Relaxed structures from a DFT study of an O vacancy near the interface of HfO2/SiO2 on Si(001)

They can include metastable forms and reference structures, such as a clean host or a free molecule. Learned potentials proposed many of the starting structures, and made any amorphous part.

A reaction's end (H6Hf33O130Si122), relaxed in r2SCAN:
291
Lattice="10.8885 0 0 0 10.8885 0 1.0762 -0.3654 37.9438" pbc="T T T"
O 2.863 2.721 0.128
O 8.326 8.104 0.184
Si 4.042 3.847 0.276
Si 9.47 9.26 0.253
Si 1.599 1.727 0.405
Si 2.01 7.039 0.362
Si 4.109 9.379 0.409
Si 7.208 6.964 0.485
Si 7.519 1.791 0.555
Si 9.189 3.571 0.593
Si 0.25 8.138 1.534
Si 2.832 0.044 1.604
Si 5.683 2.772 1.645
Si 8.491 0.012 1.704
Si 3.035 5.455 1.71
Si 5.64 8.188 1.734
Si 0.109 2.757 1.844
Si 8.316 5.376 1.786
Si 4.278 1.369 2.97
Si 9.792 6.784 2.991
Si 1.538 9.522 2.993
Si 7.041 9.564 3.04
Si 1.569 4.149 3.064
Si 4.35 6.796 3.121
Si 9.791 1.286 3.186
Si 6.937 4.094 3.152
Si 5.636 0.018 4.381
Si 2.936 2.729 4.372
Si 8.358 2.696 4.438
Si 0.222 5.479 4.438
Si 2.92 8.18 4.383
Si 8.409 8.155 4.364
Si 5.654 5.46 4.528
Si 0.264 10.828 4.489
Si 1.614 1.362 5.789
Si 6.989 1.353 5.782
Si 4.261 4.074 5.796
Si 9.743 4.08 5.778
Si 1.576 6.835 5.782
Si 7.064 6.827 5.809
Si 4.292 9.533 5.766
Si 9.74 9.486 5.79
Si 8.368 -0.018 7.114
Si 0.223 2.716 7.14
Si 5.644 2.724 7.137
Si 2.922 5.462 7.134
Si 5.667 8.182 7.147
Si 2.958 0.009 7.165
Si 8.401 5.438 7.169
Si 0.208 8.148 7.162
Si 9.723 1.341 8.481
Si 4.324 1.376 8.527
Si 1.578 4.105 8.497
Si 7.006 4.07 8.507
Si 4.299 6.797 8.504
Si 9.753 6.797 8.546
Si 1.569 9.516 8.501
Si 7.036 9.537 8.516
Si 11.06 -0.039 9.844
Si 5.702 0.026 9.877
Si 8.353 2.683 9.858
Si 2.969 2.777 9.851
Si 5.659 5.437 9.877
Si 11.115 5.432 9.889
Si 2.943 8.168 9.863
Si 8.373 8.162 9.894
Si 1.57 1.367 11.081
Si 9.701 4.062 11.185
Si 1.587 6.809 11.245
Si 4.347 9.535 11.187
Si 7.034 1.348 11.317
Si 4.333 4.098 11.297
Si 6.996 6.804 11.25
Si 9.71 9.517 11.292
Si 2.972 0.075 12.413
Si 11.068 2.639 12.438
Si 8.366 5.426 12.573
Si 2.981 5.509 12.633
Si 5.66 8.189 12.625
Si 11.103 8.152 12.622
Si 8.332 -0.064 12.731
Si 5.698 2.732 12.699
Si 1.542 4.021 13.716
Si 1.675 9.595 13.766
Si 4.289 1.302 13.946
Si 9.803 1.302 13.944
Si 9.722 6.761 13.969
Si 7.061 4.127 14.066
Si 4.273 6.927 14.071
Si 6.981 9.442 14.176
H 7.04 6.806 14.387
Si 2.631 2.502 15.077
Si 10.964 5.153 15.095
Si 0.573 0.169 15.189
Si 8.757 2.944 15.207
Si 3.29 8.768 15.236
Si 5.965 5.862 15.302
Si 5.099 10.397 15.263
Si 8.195 7.783 15.485
O 1.578 1.379 15.636
O 9.879 4.051 15.717
H 0.873 5.789 16.168
O 3.051 3.327 16.414
O 7.034 6.813 16.416
O 8.19 2.167 16.532
O 11.227 10.237 16.596
H 5.372 -0.061 16.666
O 5.107 5.36 16.652
O 2.521 8.641 16.713
O 9.009 8.142 16.922
H 6.987 6.799 17.385
Si 1.324 9.361 17.56
O 6.453 3.525 17.887
Si 7.849 2.713 18.014
Si 2.58 3.393 17.957
O 10.028 5.93 17.978
O 1.053 3.978 18.077
Si 5.291 4.636 18.071
Si 9.837 7.532 18.185
O 11.283 8.242 18.274
O 9.199 3.496 18.509
O 2.688 1.92 18.589
O 3.811 4.241 18.629
Si 10.489 4.508 18.637
O 2.007 10.271 18.71
O 7.441 1.507 18.982
O 5.972 5.598 19.211
Si 2.081 0.775 19.534
O 9.011 7.763 19.602
O 0.57 1.278 19.886
O 6.655 10.077 19.983
O 10.72 4.767 20.207
Si 7.532 0.546 20.26
O 9.129 0.258 20.428
Si 6.384 5.221 20.75
O 2.94 0.6 20.886
Si 10.386 1.042 21.045
O 7.822 4.561 21.045
Si 9.197 8.011 21.202
Hf 5.984 8.828 21.331
O 5.27 4.199 21.378
O 6.374 6.692 21.456
O 3.236 5.782 21.647
O 10.366 8.971 21.572
O 7.087 1.205 21.657
Hf 9.709 4.479 21.81
O 10.021 2.431 21.879
O 4.128 8.256 21.859
O 7.858 8.587 22.039
O 9.317 6.597 22.052
O 2.861 3.16 22.157
Si 3.887 4.393 22.167
O 1.534 7.712 22.152
O 11.032 0.296 22.333
Si 3.001 7.208 22.358
O 5.36 10.315 22.583
Hf 3.159 1.052 22.793
O 11.285 4.823 23.129
Hf 0.682 9.254 23.12
Hf 7.58 6.655 23.302
O 2.573 9.973 23.293
Hf 6.575 0.866 23.546
O 4.91 1.99 23.59
O 1.588 1.833 23.718
O 3.841 4.631 23.825
O 6.465 5.033 23.795
Hf 10.432 1.562 23.946
O 8.854 4.882 23.927
O 8.404 2.007 24
O 3.341 7.234 24.035
O 5.873 7.641 23.996
Hf 4.423 9.218 24.127
Hf 1.849 3.847 24.154
Hf 10.425 6.046 24.717
O 11.449 7.847 24.657
O 10.629 10.626 24.727
O 8.718 7.462 24.766
O 6.221 10.159 24.89
Hf 7.498 3.63 24.996
Hf 5.037 5.948 24.963
O 3.72 0.354 25.052
O 10.999 3.092 25.246
O 1.377 5.498 25.447
O 6.583 1.686 25.55
Hf 4.544 2.219 25.727
O 2.717 3.03 25.881
O 5.585 4.034 25.907
Hf 2.15 7.332 25.999
O 3.713 8.787 26.028
O 6.692 6.293 26.305
O 3.756 6.038 26.49
O 8.602 9.782 26.513
O 9.785 6.009 26.591
Hf 6.817 -0.232 26.756
O 1.456 0.793 26.839
Hf 8.295 7.6 26.767
Hf 10.519 10.438 26.781
O 7.992 3.774 26.891
O 1.277 9.136 26.861
Hf 3.017 10.488 26.903
O 9.924 1.471 27.026
Hf 0.935 2.732 27.143
O 4.691 0.897 27.349
O 6.495 8.827 27.552
Hf 6.505 4.93 27.873
O 9.97 7.955 28.009
O 1.939 6.914 28.057
O 7.267 1.145 28.188
O 10.387 3.931 28.19
O 2.241 3.8 28.305
Hf 8.873 2.513 28.369
O 4.905 3.67 28.424
Hf 3.372 5.484 28.477
O 8.017 6.187 28.53
Hf 9.95 5.87 28.74
O 5.219 6.397 28.833
O 2.767 9.734 28.861
O 10.615 10.346 28.864
Hf 0.828 8.525 28.969
Hf 5.597 1.891 29.197
O 0.92 1.881 29.338
O 7.294 3.487 29.393
Hf 5.762 8.336 29.381
O 5.408 10.496 29.652
O 3.726 1.52 29.887
O 11.064 6.949 30.102
Hf 2.352 2.982 30.191
O 9.274 1.896 30.262
O 2.905 5.122 30.366
O 7.374 8.207 30.364
Hf 3.606 10.375 30.515
Hf 10.895 0.503 30.576
O 9.533 4.678 30.731
O 4.401 8.482 30.88
O 0.913 9.373 30.876
O 5.846 2.517 31.229
Hf 7.924 3.258 31.386
O 1.939 0.869 31.595
O 1.051 3.702 31.642
Si 10.572 4.516 31.95
Si 7.706 8.413 31.932
O 3.498 3.392 32.061
O 7.069 4.94 32.069
Hf 11.16 7.88 32.134
O 2.391 7.223 32.247
O 9.168 7.854 32.193
O 9.876 0.105 32.265
O 7.458 9.963 32.298
Hf 2.511 5.196 32.449
Si 4.826 2.609 32.505
O 7.803 1.718 32.615
O 11.231 5.827 32.612
O 3.203 9.847 32.688
O 6.498 7.601 32.755
Si 8.403 0.257 32.91
O 4.254 1.124 32.869
O 4.72 5.954 32.934
Si 2.739 0.485 32.983
Hf 4.05 7.963 32.952
O 9.757 3.602 33.054
Si 6.37 5.947 33.088
O 5.435 3.32 33.841
O 11.188 8.726 33.925
O 1.919 0.784 34.305
O 2.433 5.206 34.409
O 8.257 0.073 34.533
O 7.178 5.841 34.502
Si 9.977 3.444 34.717
O 3.408 7.623 34.807
O 11.502 2.888 35.059
O 8.782 2.515 35.244
O 9.25 7.47 35.234
O 3.481 2.542 35.319
O 9.632 4.918 35.271
Si 1.95 1.96 35.435
Si 5.108 2.8 35.37
Si 2.436 6.457 35.433
Si 10.747 8.14 35.356
O 6.194 1.571 35.511
Si 8.478 6.063 35.467
Si 7.807 1.246 35.55
O 11.816 6.981 35.719
O 5.437 3.803 36.614
O 10.803 9.22 36.599
O 1.859 1.27 36.899
O 2.864 5.887 36.895
O 8.156 0.784 37.048
O 7.86 5.991 36.968
H 5.836 9.586 37.143
H 10.749 3.628 37.206
O 4.105 7.877 37.872

A reaction's end (H6Hf33O130Si122), relaxed in r2SCAN:
291
Lattice="10.8885 0 0 0 10.8885 0 1.0762 -0.3654 37.9438" pbc="T T T"
O 2.854 2.734 0.134
O 8.316 8.117 0.183
Si 9.463 9.269 0.242
Si 4.037 3.856 0.27
Si 1.593 1.736 0.404
Si 2.005 7.049 0.359
Si 4.101 9.391 0.399
Si 7.2 6.973 0.475
Si 7.513 1.798 0.551
Si 9.183 3.581 0.586
Si 0.242 8.149 1.525
Si 2.826 0.055 1.598
Si 5.676 2.782 1.637
Si 8.488 0.022 1.698
Si 3.032 5.466 1.704
Si 5.632 8.199 1.722
Si 0.101 2.769 1.837
Si 8.308 5.387 1.778
Si 4.27 1.381 2.96
Si 9.781 6.797 2.981
Si 1.528 9.534 2.982
Si 7.032 9.576 3.028
Si 6.927 4.108 3.143
Si 1.56 4.163 3.053
Si 4.343 6.811 3.113
Si 9.783 1.3 3.178
Si 5.627 0.029 4.368
Si 2.925 2.742 4.36
Si 8.348 2.711 4.426
Si 0.212 5.494 4.424
Si 2.91 8.194 4.371
Si 8.398 8.169 4.353
Si 5.646 5.474 4.519
Si 0.256 10.842 4.478
Si 1.603 1.379 5.777
Si 6.977 1.367 5.766
Si 4.248 4.088 5.782
Si 9.731 4.096 5.763
Si 7.054 6.843 5.799
Si 1.563 6.851 5.767
Si 4.28 9.549 5.752
Si 9.729 9.503 5.776
Si 8.356 -0.001 7.097
Si 0.21 2.735 7.125
Si 5.631 2.737 7.119
Si 2.905 5.476 7.117
Si 5.653 8.199 7.133
Si 11.086 8.167 7.145
Si 2.946 0.024 7.151
Si 8.392 5.453 7.156
Si 4.311 1.393 8.511
Si 9.708 1.361 8.463
Si 1.562 4.125 8.483
Si 6.991 4.084 8.486
Si 4.279 6.813 8.484
Si 9.743 6.818 8.529
Si 1.556 9.535 8.487
Si 7.021 9.559 8.498
Si 11.044 -0.016 9.825
Si 8.334 2.7 9.84
Si 2.955 2.795 9.832
Si 5.637 5.448 9.848
Si 2.926 8.182 9.848
Si 5.69 0.047 9.863
Si 11.107 5.46 9.879
Si 8.358 8.182 9.868
Si 1.557 1.388 11.061
Si 9.682 4.087 11.156
Si 1.578 6.833 11.249
Si 6.974 6.818 11.209
Si 4.333 9.55 11.163
Si 7.016 1.372 11.308
Si 4.316 4.116 11.279
Si 9.688 9.541 11.265
Si 2.958 0.088 12.388
Si 11.056 2.676 12.405
Si 8.336 5.447 12.537
Si 2.986 5.531 12.63
Si 5.644 8.195 12.593
Si 11.07 8.179 12.603
Si 8.305 -0.055 12.71
Si 5.681 2.764 12.69
Si 1.516 4.063 13.696
Si 1.65 9.621 13.739
Si 4.27 1.316 13.92
Si 9.772 1.346 13.885
Si 9.658 6.804 13.938
Si 7.036 4.177 14.064
Si 4.295 6.941 14.081
Si 6.954 9.432 14.156
Si 2.614 2.53 15.037
Si 0.536 0.23 15.128
Si 10.923 5.202 15.065
Si 8.746 2.97 15.188
Si 3.232 8.781 15.239
Si 5.066 10.399 15.241
Si 6.097 6.009 15.309
Si 7.989 7.627 15.428
O 1.553 1.42 15.608
O 9.865 4.079 15.686
H 0.829 5.849 16.134
O 3.093 3.354 16.355
O 8.245 2.154 16.518
O 11.113 10.303 16.516
H 5.367 -0.056 16.64
O 2.395 8.683 16.686
O 5.428 5.733 16.806
O 8.596 7.846 16.98
Si 1.171 9.412 17.506
O 6.588 3.638 17.765
Si 2.663 3.416 17.915
Si 7.931 2.746 17.993
O 10.061 5.901 18.002
O 1.151 4.03 18.079
Si 5.439 4.719 18.061
O 11.035 8.319 18.121
Si 9.662 7.461 18.171
O 9.31 3.461 18.488
O 3.937 4.274 18.499
O 2.745 1.94 18.557
H 5.768 8.568 18.565
Si 10.569 4.501 18.661
O 1.851 10.323 18.662
O 7.425 1.628 19.013
H 5.58 7.095 19.17
O 6.018 5.556 19.334
O 5.366 8.064 19.283
Si 2.077 0.813 19.504
O 8.931 7.713 19.625
O 0.614 1.408 19.906
O 6.719 10.195 20.008
O 10.766 4.749 20.232
Si 7.572 0.651 20.285
O 9.175 0.365 20.393
O 2.947 0.579 20.839
Si 6.415 5.152 20.878
Si 10.433 1.102 21.056
O 7.858 4.495 21.097
Si 9.163 7.998 21.216
Hf 5.97 8.822 21.225
O 5.285 4.12 21.436
O 6.37 6.632 21.549
O 10.347 8.953 21.557
O 7.141 1.294 21.689
O 3.299 5.771 21.665
O 10.069 2.457 21.939
Hf 9.751 4.497 21.85
O 4.182 8.247 22.017
O 7.816 8.576 22.021
O 9.304 6.594 22.076
O 1.573 7.707 22.13
O 2.846 3.147 22.151
Si 3.893 4.358 22.2
O 11.055 0.29 22.314
Si 3.025 7.18 22.403
O 5.328 10.357 22.543
Hf 3.174 1.016 22.769
Hf 0.687 9.233 23.102
O 11.319 4.849 23.156
O 2.563 9.969 23.291
Hf 7.573 6.659 23.357
Hf 6.564 0.861 23.532
O 4.898 1.989 23.587
O 1.613 1.806 23.734
O 6.482 5.007 23.821
O 3.844 4.59 23.854
Hf 10.45 1.535 23.963
O 8.43 1.984 24.036
O 8.874 4.875 23.956
O 3.333 7.176 24.074
O 5.886 7.604 24.098
Hf 4.457 9.192 24.098
Hf 1.851 3.819 24.18
O 11.474 7.823 24.643
O 10.637 10.586 24.719
Hf 10.438 6.037 24.752
O 8.743 7.464 24.801
O 6.249 10.134 24.856
O 3.741 0.335 25.048
Hf 7.519 3.605 25.015
Hf 5.044 5.91 24.999
O 11.008 3.073 25.254
O 6.578 1.663 25.542
O 1.38 5.473 25.491
Hf 4.542 2.201 25.717
O 2.719 3.013 25.908
O 5.597 4.005 25.935
Hf 2.165 7.315 26.006
O 3.715 8.775 26.011
O 6.713 6.257 26.334
O 3.768 6.019 26.521
O 8.607 9.766 26.526
O 9.785 5.989 26.621
Hf 6.822 -0.249 26.734
O 1.458 0.771 26.833
Hf 8.299 7.583 26.794
Hf 10.528 10.416 26.778
O 8 3.746 26.911
O 1.279 9.111 26.862
Hf 3.026 10.469 26.887
O 9.93 1.448 27.023
Hf 0.943 2.712 27.159
O 4.691 0.884 27.35
O 6.488 8.817 27.548
Hf 6.513 4.905 27.901
O 9.972 7.937 28.028
O 1.956 6.906 28.076
O 7.267 1.118 28.181
O 10.389 3.902 28.205
O 2.239 3.79 28.325
Hf 8.877 2.479 28.372
O 4.906 3.661 28.459
Hf 3.382 5.47 28.498
O 8.024 6.161 28.564
Hf 9.955 5.844 28.756
O 5.228 6.384 28.854
O 2.776 9.717 28.853
O 10.624 10.33 28.865
Hf 0.838 8.505 28.969
Hf 5.597 1.863 29.199
O 0.929 1.859 29.343
O 7.301 3.453 29.402
Hf 5.761 8.33 29.382
O 5.405 10.484 29.665
O 3.726 1.501 29.897
O 11.074 6.93 30.113
Hf 2.357 2.965 30.2
O 9.28 1.869 30.27
O 2.906 5.107 30.386
O 7.379 8.212 30.359
Hf 3.595 10.358 30.513
Hf 10.899 0.483 30.577
O 9.537 4.656 30.741
O 4.399 8.466 30.884
O 0.93 9.356 30.877
O 5.852 2.489 31.237
Hf 7.928 3.234 31.389
O 1.942 0.853 31.603
O 1.054 3.681 31.655
Si 7.711 8.399 31.929
Si 10.576 4.498 31.959
O 3.502 3.373 32.071
O 7.07 4.917 32.069
Hf 11.165 7.861 32.127
O 9.171 7.836 32.189
O 9.883 0.081 32.271
O 2.393 7.205 32.256
O 7.462 9.944 32.314
Si 4.831 2.588 32.509
Hf 2.514 5.177 32.458
O 7.812 1.699 32.628
O 11.234 5.809 32.622
O 6.501 7.581 32.743
O 3.205 9.83 32.697
Si 8.411 0.238 32.918
O 4.257 1.109 32.888
O 4.722 5.937 32.94
Hf 4.054 7.947 32.948
Si 2.743 0.468 32.99
O 9.758 3.587 33.064
Si 6.372 5.93 33.082
O 5.44 3.307 33.842
O 11.192 8.714 33.92
O 1.919 0.773 34.311
O 2.434 5.194 34.422
O 8.265 0.061 34.544
O 7.183 5.83 34.497
Si 9.977 3.435 34.723
O 3.413 7.614 34.811
O 11.502 2.88 35.066
O 9.253 7.462 35.233
O 3.482 2.533 35.326
O 8.782 2.508 35.256
O 9.633 4.91 35.278
Si 10.75 8.135 35.35
Si 1.95 1.952 35.434
Si 5.109 2.79 35.368
Si 2.438 6.452 35.434
O 6.194 1.562 35.519
Si 8.48 6.056 35.461
Si 7.808 1.237 35.551
O 11.819 6.981 35.727
O 5.436 3.801 36.61
O 10.799 9.222 36.59
O 1.856 1.266 36.902
O 2.865 5.886 36.901
O 7.856 5.994 36.962
O 8.152 0.777 37.054
H 5.825 9.599 37.132
H 10.749 3.64 37.203
O 4.094 7.891 37.87

A reaction's end (H6Hf33O130Si122), relaxed in r2SCAN:
291
Lattice="10.8885 0 0 0 10.8885 0 1.0762 -0.3654 37.9438" pbc="T T T"
O 2.826 2.73 0.126
O 8.285 8.116 0.178
Si 9.436 9.264 0.249
Si 4.009 3.85 0.276
Si 1.565 1.731 0.402
Si 1.973 7.04 0.362
Si 4.067 9.384 0.401
Si 7.173 6.969 0.477
Si 7.485 1.794 0.552
Si 9.15 3.576 0.589
Si 0.208 8.137 1.529
Si 2.791 0.047 1.598
Si 5.643 2.77 1.637
Si 8.453 0.014 1.698
Si 2.997 5.456 1.706
Si 5.598 8.189 1.721
Si 0.069 2.759 1.835
Si 8.273 5.38 1.781
Si 4.233 1.373 2.961
Si 9.744 6.79 2.985
Si 1.491 9.526 2.983
Si 6.995 9.569 3.026
Si 6.889 4.097 3.142
Si 1.523 4.154 3.054
Si 4.306 6.801 3.112
Si 9.748 1.292 3.178
Si 5.587 0.019 4.366
Si 2.886 2.732 4.36
Si 8.308 2.699 4.425
Si 0.172 5.483 4.425
Si 2.871 8.182 4.37
Si 8.357 8.162 4.354
Si 5.603 5.458 4.516
Si 0.214 10.829 4.478
Si 4.24 9.537 5.747
Si 1.561 1.367 5.774
Si 6.935 1.356 5.764
Si 4.204 4.076 5.786
Si 9.687 4.085 5.761
Si 1.522 6.841 5.767
Si 7.008 6.83 5.789
Si 9.687 9.493 5.781
Si 2.902 0.01 7.143
Si 8.309 -0.011 7.1
Si 5.588 2.723 7.12
Si 11.051 2.72 7.119
Si 8.344 5.446 7.147
Si 2.856 5.462 7.121
Si 5.604 8.178 7.125
Si 11.043 8.152 7.149
Si 4.264 1.372 8.506
Si 9.659 1.356 8.464
Si 1.506 4.109 8.482
Si 6.944 4.083 8.478
Si 4.224 6.805 8.486
Si 9.694 6.799 8.527
Si 1.514 9.526 8.484
Si 6.977 9.527 8.486
Si 5.636 0.001 9.841
Si 10.996 -0.03 9.816
Si 8.292 2.713 9.835
Si 2.897 2.772 9.82
Si 5.587 5.442 9.842
Si 11.041 5.436 9.883
Si 2.867 8.169 9.857
Si 8.316 8.164 9.87
Si 1.498 1.372 11.059
Si 6.974 1.341 11.24
Si 4.252 4.103 11.25
Si 9.625 4.083 11.2
Si 1.49 6.825 11.245
Si 6.932 6.798 11.21
Si 4.284 9.525 11.178
Si 9.658 9.521 11.263
Si 2.882 0.059 12.386
Si 11.011 2.653 12.431
Si 5.597 2.679 12.595
Si 2.897 5.512 12.593
Si 8.274 5.457 12.588
Si 10.987 8.147 12.648
Si 5.63 8.183 12.603
Si 8.289 -0.027 12.659
Si 1.44 4.073 13.718
Si 1.614 9.576 13.763
Si 4.183 1.315 13.889
Si 9.762 1.295 13.928
Si 6.965 4.004 13.965
Si 4.21 6.914 14.018
Si 9.521 6.859 14.05
Si 6.93 9.531 14.094
Si 2.566 2.545 15.045
Si 10.826 5.223 15.066
H 7.111 6.485 15.141
Si 0.547 0.178 15.194
Si 8.699 2.928 15.186
Si 5.809 5.663 15.16
Si 3.272 8.777 15.217
Si 5.041 10.441 15.198
O 1.524 1.42 15.629
O 9.768 4.085 15.676
Si 8.009 8.046 15.694
H 0.767 5.815 16.14
O 3.092 3.344 16.368
O 8.184 2.158 16.535
H 5.325 0.006 16.588
O 6.618 8.162 16.634
O 11.221 10.252 16.611
O 5.348 5.524 16.721
O 2.518 8.661 16.701
O 9.092 8.069 16.959
H 6.662 7.78 17.516
Si 1.338 9.386 17.569
Si 2.665 3.42 17.927
O 6.547 3.576 17.922
Si 7.915 2.714 18.029
O 10.113 5.912 18.049
O 1.137 3.993 18.075
Si 5.413 4.705 18.104
Si 9.9 7.507 18.241
O 11.325 8.266 18.318
O 9.295 3.457 18.5
O 2.779 1.958 18.588
O 3.903 4.291 18.552
Si 10.572 4.48 18.668
O 2.042 10.318 18.689
O 7.487 1.519 19.004
O 6.019 5.629 19.293
Si 2.149 0.813 19.526
O 9.063 7.744 19.648
O 0.646 1.333 19.897
O 6.739 10.067 19.999
O 10.793 4.706 20.244
Si 7.605 0.543 20.27
O 9.21 0.275 20.418
Si 6.435 5.215 20.811
O 3.007 0.616 20.877
Si 10.462 1.057 21.05
O 7.875 4.548 21.079
Si 9.242 8.003 21.244
Hf 6.043 8.824 21.345
O 5.319 4.184 21.419
O 6.428 6.682 21.522
O 10.401 8.976 21.609
O 7.162 1.188 21.675
O 3.287 5.777 21.665
Hf 9.76 4.474 21.841
O 10.072 2.426 21.909
O 4.186 8.248 21.874
O 9.369 6.59 22.093
O 7.904 8.581 22.076
O 2.895 3.16 22.171
Si 3.928 4.387 22.192
O 1.587 7.717 22.155
O 11.117 0.302 22.329
Si 3.052 7.206 22.371
O 5.42 10.305 22.592
Hf 3.197 1.054 22.793
Hf 0.737 9.254 23.133
O 11.33 4.828 23.155
Hf 7.624 6.654 23.346
O 2.631 9.974 23.294
Hf 6.623 0.863 23.557
O 4.949 1.978 23.593
O 1.637 1.832 23.743
O 3.88 4.622 23.849
O 6.507 5.026 23.82
Hf 10.478 1.557 23.953
O 8.45 2.004 24.021
O 8.897 4.881 23.962
O 3.385 7.23 24.048
O 5.917 7.638 24.039
Hf 4.471 9.216 24.142
Hf 1.888 3.845 24.18
Hf 10.467 6.048 24.742
O 11.501 7.843 24.666
O 10.666 10.618 24.729
O 8.769 7.47 24.798
O 6.261 10.16 24.902
Hf 7.54 3.625 25.019
Hf 5.075 5.943 24.985
O 3.758 0.351 25.067
O 11.035 3.086 25.259
O 1.416 5.495 25.474
O 6.619 1.685 25.562
Hf 4.579 2.215 25.732
O 2.754 3.027 25.905
O 5.622 4.029 25.93
Hf 2.191 7.332 26.016
O 3.749 8.789 26.042
O 6.732 6.287 26.323
O 3.795 6.038 26.509
O 8.636 9.783 26.53
O 9.823 6.006 26.614
Hf 6.853 -0.232 26.77
O 1.485 0.79 26.845
Hf 8.329 7.6 26.792
Hf 10.553 10.438 26.788
O 8.026 3.773 26.913
O 1.31 9.134 26.872
Hf 3.049 10.49 26.914
O 9.951 1.468 27.036
Hf 0.963 2.728 27.158
O 4.721 0.904 27.361
O 6.523 8.828 27.563
Hf 6.535 4.928 27.891
O 9.999 7.953 28.028
O 1.977 6.918 28.073
O 7.294 1.143 28.204
O 10.417 3.925 28.206
O 2.264 3.8 28.32
Hf 8.903 2.507 28.384
O 4.928 3.678 28.445
Hf 3.404 5.478 28.493
O 8.047 6.184 28.549
Hf 9.979 5.863 28.756
O 5.247 6.397 28.849
O 2.793 9.737 28.873
O 10.643 10.345 28.869
Hf 0.857 8.522 28.98
Hf 5.619 1.892 29.206
O 0.94 1.875 29.343
O 7.317 3.479 29.404
Hf 5.778 8.339 29.389
O 5.431 10.499 29.665
O 3.745 1.522 29.895
O 11.095 6.943 30.114
Hf 2.368 2.978 30.201
O 9.298 1.895 30.278
O 2.924 5.12 30.378
O 7.391 8.204 30.367
Hf 3.629 10.379 30.526
Hf 10.913 0.498 30.584
O 9.546 4.681 30.735
O 4.418 8.483 30.891
O 0.926 9.371 30.887
O 5.859 2.517 31.238
Hf 7.939 3.255 31.396
O 1.954 0.869 31.598
O 1.06 3.701 31.647
Si 7.717 8.406 31.936
Si 10.582 4.516 31.955
O 3.504 3.386 32.07
O 7.074 4.937 32.066
Hf 11.17 7.877 32.139
O 9.178 7.842 32.196
O 9.887 0.097 32.271
O 2.399 7.223 32.254
O 7.469 9.955 32.303
Si 4.835 2.607 32.51
Hf 2.52 5.194 32.455
O 7.812 1.71 32.618
O 11.24 5.824 32.623
O 3.212 9.845 32.698
O 6.505 7.596 32.754
Si 8.413 0.25 32.913
O 4.264 1.121 32.875
O 4.723 5.951 32.934
Si 2.748 0.483 32.989
Hf 4.057 7.961 32.959
O 9.755 3.603 33.053
Si 6.372 5.942 33.084
O 5.436 3.323 33.846
O 11.186 8.73 33.928
O 1.915 0.783 34.303
O 2.436 5.201 34.415
O 8.257 0.069 34.536
O 7.175 5.833 34.499
Si 9.97 3.443 34.717
O 3.41 7.618 34.813
O 11.495 2.889 35.055
O 8.773 2.515 35.241
O 9.244 7.467 35.231
O 3.474 2.538 35.318
O 9.627 4.917 35.272
Si 1.941 1.96 35.431
Si 5.1 2.798 35.37
Si 2.431 6.455 35.434
Si 10.74 8.141 35.355
Si 7.799 1.245 35.545
O 6.185 1.57 35.509
Si 8.472 6.061 35.464
O 11.811 6.984 35.716
O 5.419 3.801 36.617
O 10.785 9.22 36.599
O 1.836 1.269 36.892
O 2.845 5.879 36.899
O 8.14 0.782 37.045
O 7.843 5.99 36.959
H 5.79 9.591 37.132
H 10.71 3.631 37.201
O 4.057 7.886 37.871
